Relaxed crystal structures

SmMn2 (Cmcm), relaxed in r2SCAN:
{"group": "Cmcm", "cell": {"a": 5.63, "b": 9.577, "c": 9.113}, "sites": [["Sm", "8f", 0, 0.3302, 0.0629], ["Mn", "4a", 0, 0, 0], ["Mn", "4c", 0, 0.8212, 0.25], ["Mn", "8g", 0.246, 0.0724, 0.25]]}

Hf2ReMn3 (P63/mmc), relaxed in r2SCAN:
{"group": "P6_3/mmc", "cell": {"a": 5.065, "c": 8.476}, "sites": [["Hf", "4f", "1/3", "2/3", 0.0663], ["Re", "2a", 0, 0, 0], ["Mn", "6h", 0.8297, 0.6594, 0.25]]}
